Relaxed surfaces of BaPbTi2O6 (I4mm)

Miller indices refer to the conventional cell with roughly a = 5.6 Å, c = 8.2 Å. A slab's termination, or an adsorbate's site, needn't be the most stable one. Unless it was free, the lattice is the bulk crystal's, which may come from another functional.

A (001) slab (3 Ba, 18 O, 3 Pb and 6 Ti atoms), relaxed in r2SCAN with the first 12 atoms held:
30
Lattice="5.5472 0 0 0 5.5472 0 0 0 28.2177" pbc="T T F"
Ba 0 0 11.844
Pb 2.774 2.774 12.137
O 1.416 1.416 13.741
O 4.131 1.416 13.741
O 1.416 4.131 13.741
O 4.131 4.131 13.741
Ti 2.774 0 14.035
Ti 0 2.774 14.035
O 2.774 0 15.81
O 0 2.774 15.81
Ba 2.774 2.774 16.081
Pb 0 0 16.374
Pb 0 0 7.861
O 1.333 1.333 9.197
O 4.214 1.333 9.197
O 1.333 4.214 9.197
O 4.214 4.214 9.197
Ti 2.774 0 9.617
Ti 0 2.774 9.617
O 2.774 0 11.346
O 0 2.774 11.346
O 1.334 1.334 17.913
O 4.213 1.334 17.913
O 1.334 4.213 17.913
O 4.213 4.213 17.913
Ti 2.774 0 18.311
Ti 0 2.774 18.311
O 2.774 0 20.024
O 0 2.774 20.024
Ba 0 0 20.209

A (100) slab (5 Ba, 30 O, 5 Pb and 10 Ti atoms), relaxed in r2SCAN:
50
Lattice="5.5472 0 0 0 8.4736 0 0 0 29.727" pbc="T T F"
O 1.78 6.131 8.041
O 1.515 1.956 8.083
Pb 0.63 4.248 8.419
Ba 0.063 8.464 9.16
O 2.905 8.328 9.383
Ti 2.584 2.102 9.507
O 2.545 3.951 9.523
Ti 2.702 6.522 9.548
O 4.332 6.116 10.476
O 4.269 1.954 10.563
O 1.444 6.362 10.829
O 1.414 1.78 10.866
Ti 5.427 6.423 12.036
Ti 5.409 2.21 12.077
O 5.507 3.974 12.125
Ba 2.707 4.237 12.11
O 5.401 8.197 12.07
Pb 2.694 0.185 12.213
O 4.025 1.915 13.4
O 1.323 1.876 13.484
O 4.087 6.145 13.463
O 1.265 6.151 13.523
Ti 2.601 2.202 14.864
O 2.646 3.988 14.864
Pb 5.46 4.534 14.864
Ti 2.636 6.4 14.864
O 2.687 8.199 14.864
Ba 5.435 8.465 14.864
O 1.323 1.876 16.243
O 1.265 6.151 16.204
O 4.025 1.915 16.327
O 4.087 6.145 16.265
Pb 2.694 0.185 17.514
O 5.507 3.974 17.602
Ba 2.707 4.237 17.617
Ti 5.409 2.21 17.65
Ti 5.427 6.423 17.691
O 5.401 8.197 17.657
O 1.414 1.78 18.861
O 1.444 6.362 18.898
O 4.269 1.954 19.164
O 4.332 6.116 19.251
Ti 2.584 2.102 20.22
O 2.545 3.951 20.204
Ti 2.702 6.522 20.179
O 2.905 8.328 20.344
Ba 0.063 8.464 20.567
Pb 0.63 4.248 21.308
O 1.515 1.956 21.644
O 1.78 6.131 21.686

A (114) slab (6 Ba, 36 O, 6 Pb and 12 Ti atoms), relaxed in r2SCAN with the first 24 atoms held:
60
Lattice="7.845 0 0 3.9225 8.9159 0 0 0 26.9601" pbc="T T F"
O 1.961 0.158 11.604
O 5.884 0.158 11.604
O 3.922 4.676 11.628
O 7.845 4.603 11.667
Ti 5.884 4.78 11.907
Ti 9.806 4.78 11.907
O 1.92 2.914 12.58
O 5.925 2.914 12.58
Ba 3.922 7.478 12.775
Pb 7.845 7.617 13.032
O 3.922 1.152 13.531
O 7.845 1.225 13.492
O 5.884 5.623 13.468
O 9.806 5.623 13.468
Ti 1.961 1.328 13.771
Ti 5.884 1.328 13.771
O 5.925 8.379 14.444
O 9.765 8.379 14.444
Ba 7.845 4.026 14.639
Pb 3.922 4.165 14.896
O 1.961 2.172 15.332
O 5.884 2.172 15.332
O 3.922 6.616 15.395
O 7.845 6.69 15.356
O 3.922 2.676 7.705
O 7.845 2.862 7.702
Ti 1.974 2.502 8.188
Ti 5.87 2.502 8.188
O 1.966 0.893 8.904
O 5.879 0.893 8.904
Ba 7.845 5.344 9.096
Pb 3.922 5.565 9.379
O 2.013 3.611 9.568
O 5.832 3.611 9.568
O 7.845 8.025 9.741
O 3.922 7.979 9.789
Ti 5.901 8.25 10.072
Ti 9.789 8.25 10.072
O 5.843 6.301 10.552
O 9.847 6.301 10.552
Ba 3.922 2.011 10.976
Pb 7.845 2.116 11.288
Ti 5.864 6.767 15.699
Ti 9.826 6.767 15.699
O 5.808 4.94 16.213
O 9.882 4.94 16.213
Ba 3.922 0.506 16.87
Pb 7.845 0.765 16.956
O 3.922 3.287 17.222
O 7.845 3.459 17.2
O 5.837 7.524 17.267
O 9.853 7.524 17.267
Ti 1.974 3.283 17.585
Ti 5.871 3.283 17.585
O 1.817 1.58 18.098
O 6.028 1.58 18.098
Pb 7.845 5.525 18.406
Ba 3.922 5.927 18.431
O 5.928 4.38 18.997
O 9.762 4.38 18.997
